Relaxed surfaces of Mg4TiN4 (P-1)

Miller indices refer to the conventional cell with roughly a = 5.5 Å, b = 5.5 Å, c = 8.3 Å, alpha = 70.7°, beta = 83.6°, gamma = 68.9°. A slab's termination, or an adsorbate's site, needn't be the most stable one. Unless it was free, the lattice is the bulk crystal's, which may come from another functional.

A (10-1) slab (24 Mg, 24 N and 6 Ti atoms), relaxed in r2SCAN:
54
Lattice="5.443 0 0 -0.7697 9.2237 0 0 0 26.8762" pbc="T T F"
Mg 1.58 6.729 7.503
N 0.723 8.54 7.708
Mg 0.869 1.211 7.887
N 0.763 4.918 7.919
Mg 4.298 5.423 8.351
N 3.339 7.265 8.439
Mg 3.276 0.093 8.458
N 2.407 2.071 8.804
Ti -0.496 8.103 9.097
Ti 1.686 3.87 9.185
N 5.074 0.683 9.548
Mg 4.138 2.587 9.948
N 3.239 4.695 10.008
Mg 2.376 6.696 10.3
N 0.304 7.099 10.512
Mg 1.402 1.526 10.678
N 0.609 3.496 10.751
Mg 4.982 5.272 11.062
Mg 4.402 0.201 11.585
N 3.352 1.983 11.872
Mg 2.557 3.956 11.962
N 2.772 7.632 12.119
Mg 0.719 8.006 12.366
N 0.692 0.779 12.613
Mg -0.2 2.902 12.623
N 4.278 4.836 13.017
Ti 2.257 1.591 13.401
Ti 3.608 6.626 13.475
N 1.586 3.381 13.859
Mg 0.622 5.315 14.253
N -0.27 7.437 14.263
Mg 5.145 0.211 14.51
N 3.093 0.585 14.758
Mg 3.308 4.26 14.914
N 2.513 6.233 15.005
Mg 1.463 8.016 15.291
Mg 0.883 2.945 15.814
N -0.187 4.72 16.125
Mg 4.463 6.691 16.198
N 0.118 1.118 16.365
Mg 3.488 1.521 16.576
N 2.625 3.522 16.868
Mg 1.726 5.629 16.928
N 0.791 7.534 17.328
Ti 4.179 4.347 17.692
Ti 0.918 0.114 17.78
N 3.458 6.145 18.073
N 2.525 0.952 18.437
Mg 2.589 8.123 18.418
Mg 1.567 2.794 18.525
N 5.102 3.299 18.957
Mg -0.447 7.005 18.989
N 4.372 8.901 19.168
Mg 4.284 1.488 19.373

A (10-1) slab (40 Mg, 40 N and 10 Ti atoms), relaxed in r2SCAN with the first 36 atoms held:
90
Lattice="5.443 0 0 -0.7697 9.2237 0 0 0 35.3847" pbc="T T F"
Ti 3.625 6.619 13.472
N 1.583 3.386 13.869
Mg 0.629 5.31 14.243
N -0.256 7.432 14.245
Mg 5.13 0.212 14.51
N 3.073 0.602 14.772
Mg 3.314 4.253 14.905
N 2.537 6.234 15.008
Mg 1.475 8.016 15.272
Mg 0.902 2.939 15.858
N -0.16 4.722 16.122
Mg 4.506 6.703 16.226
N 0.073 1.13 16.358
Mg 3.46 1.519 16.62
N 2.632 3.524 16.885
Mg 1.748 5.645 16.887
N 0.794 7.57 17.261
Ti 0.907 0.134 17.726
Ti 4.194 4.336 17.658
N 3.538 6.124 18.123
N 2.469 0.947 18.5
Mg 2.583 8.049 18.498
Mg 1.642 2.951 18.765
N 5.028 3.341 19.027
Mg -0.174 6.992 19.159
N 4.492 8.973 19.263
Mg 4.199 1.531 19.526
Mg 2.857 5.678 20.113
N 1.795 7.461 20.376
Mg 1.787 0.218 20.48
N 2.028 3.868 20.612
Mg -0.028 4.258 20.874
N 4.587 6.262 21.139
Mg 3.703 8.384 21.141
N 3.518 1.085 21.516
Ti 0.706 7.075 21.913
Mg 1.581 6.729 7.506
N 0.724 8.541 7.708
Mg 0.871 1.213 7.886
N 0.764 4.916 7.917
Mg 4.298 5.423 8.347
N 3.341 7.266 8.44
Mg 3.278 0.094 8.458
N 2.408 2.072 8.804
Ti -0.495 8.104 9.097
Ti 1.688 3.871 9.184
N 5.076 0.683 9.549
Mg 4.139 2.588 9.948
N 3.242 4.696 10.007
Mg 2.381 6.697 10.303
N 0.308 7.098 10.51
Mg 1.402 1.528 10.678
N 0.611 3.497 10.752
Mg 4.986 5.27 11.059
Mg 4.4 0.202 11.585
N 3.348 1.983 11.873
Mg 2.556 3.956 11.96
N 2.775 7.633 12.124
Mg 0.721 8.01 12.361
N 0.685 0.784 12.616
Mg -0.201 2.9 12.625
N 4.283 4.828 13.013
Ti 2.249 1.598 13.405
Ti 2.852 2.873 21.98
N 0.048 8.866 22.372
Mg 5.302 1.571 22.759
N 4.416 3.686 22.768
Mg 3.611 5.684 23.024
N 1.556 6.062 23.261
Mg 2.545 0.514 23.424
N 1.753 2.488 23.512
Mg 0.701 4.268 23.799
Mg -0.654 8.424 24.326
N 4.49 0.973 24.633
Mg 3.699 2.942 24.706
N 4.024 6.596 24.875
Mg 1.95 6.997 25.081
Mg 0.963 1.883 25.436
N 1.09 8.998 25.377
N 0.026 3.787 25.835
Ti 3.414 0.599 26.201
Ti 4.826 5.59 26.288
N 2.693 2.398 26.58
Mg 1.823 4.377 26.927
N 0.99 6.428 26.944
Mg 0.033 8.272 27.037
Mg 4.23 3.258 27.498
N 3.568 8.778 27.468
N 3.607 5.154 27.677
Mg 2.751 6.966 27.878
